Relaxed surfaces of RuRh (Pmma)

Miller indices refer to the conventional cell with roughly a = 4.3 Å, b = 2.7 Å, c = 4.7 Å. A slab's termination, or an adsorbate's site, needn't be the most stable one. Unless it was free, the lattice is the bulk crystal's, which may come from another functional.

A (100) slab (4 Rh and 4 Ru atoms), relaxed in RPBE:
8
Lattice="2.7353 0 0 0 4.754 0 0 0 20.9359" pbc="T T F"
Rh 1.368 3.948 7.25
Ru 0 1.647 7.274
Rh 1.368 0.792 9.395
Ru 0 3.171 9.365
Rh 1.368 3.962 11.54
Ru 0 1.583 11.57
Rh 1.368 0.806 13.686
Ru 0 3.107 13.662

A (100) slab with N added as an adsorbate (1 N, 8 Rh and 8 Ru atoms), relaxed in RPBE with the first 8 atoms held:
17
Lattice="-5.4705 0 0 -2.7353 -4.754 0 0 0 20.9359" pbc="T T F"
Ru -5.471 -3.107 6.024
Ru -2.735 -3.107 6.024
Rh -4.103 -0.806 6
Rh -1.368 -0.806 6
Rh -6.838 -3.962 8.145
Rh -4.103 -3.962 8.145
Ru -5.471 -1.583 8.115
Ru -2.735 -1.583 8.115
Ru -5.491 -3.17 10.346
Ru -2.715 -3.17 10.346
Rh -4.103 -0.802 10.281
Rh -1.368 -0.805 10.305
Rh -4.103 -3.946 12.425
Rh -6.838 -3.909 12.528
Ru -5.537 -1.627 12.484
Ru -2.669 -1.627 12.484
N -4.103 -0.907 13.504

A (100) slab with N added as an adsorbate (1 N, 8 Rh and 8 Ru atoms), relaxed in RPBE with the first 8 atoms held:
17
Lattice="-5.4705 0 0 -2.7353 -4.754 0 0 0 20.9359" pbc="T T F"
Ru -5.471 -3.107 6.024
Ru -2.735 -3.107 6.024
Rh -4.103 -0.806 6
Rh -1.368 -0.806 6
Rh -6.838 -3.962 8.145
Rh -4.103 -3.962 8.145
Ru -5.471 -1.583 8.115
Ru -2.735 -1.583 8.115
Ru -5.465 -3.178 10.316
Ru -2.74 -3.178 10.316
Rh -4.103 -0.798 10.284
Rh -1.368 -0.819 10.278
Rh -4.103 -4.02 12.436
Rh -6.838 -4.042 12.515
Ru -5.394 -1.648 12.51
Ru -2.812 -1.648 12.51
N -1.368 -2.276 13.552

A (100) slab with O added as an adsorbate (1 O, 8 Rh and 8 Ru atoms), relaxed in RPBE with the first 8 atoms held:
17
Lattice="-5.4705 0 0 -2.7353 -4.754 0 0 0 20.9359" pbc="T T F"
Ru -5.471 -3.107 6.024
Ru -2.735 -3.107 6.024
Rh -4.103 -0.806 6
Rh -1.368 -0.806 6
Rh -6.838 -3.962 8.145
Rh -4.103 -3.962 8.145
Ru -5.471 -1.583 8.115
Ru -2.735 -1.583 8.115
Ru -5.491 -3.153 10.325
Ru -2.714 -3.153 10.325
Rh -4.103 -0.791 10.287
Rh -1.367 -0.8 10.29
Rh -4.103 -3.926 12.405
Rh -6.838 -3.877 12.51
Ru -5.556 -1.629 12.477
Ru -2.649 -1.629 12.477
O -4.102 -0.886 13.607

A (100) slab with O added as an adsorbate (1 O, 8 Rh and 8 Ru atoms), relaxed in RPBE with the first 8 atoms held:
17
Lattice="-5.4705 0 0 -2.7353 -4.754 0 0 0 20.9359" pbc="T T F"
Ru -5.471 -3.107 6.024
Ru -2.735 -3.107 6.024
Rh -4.103 -0.806 6
Rh -1.368 -0.806 6
Rh -6.838 -3.962 8.145
Rh -4.103 -3.962 8.145
Ru -5.471 -1.583 8.115
Ru -2.735 -1.583 8.115
Ru -5.452 -3.174 10.321
Ru -2.754 -3.174 10.321
Rh -4.103 -0.809 10.29
Rh -1.368 -0.812 10.294
Rh -4.103 -4.007 12.446
Rh -6.838 -3.99 12.454
Ru -5.438 -1.685 12.482
Ru -2.767 -1.685 12.482
O -1.368 -2.296 13.774
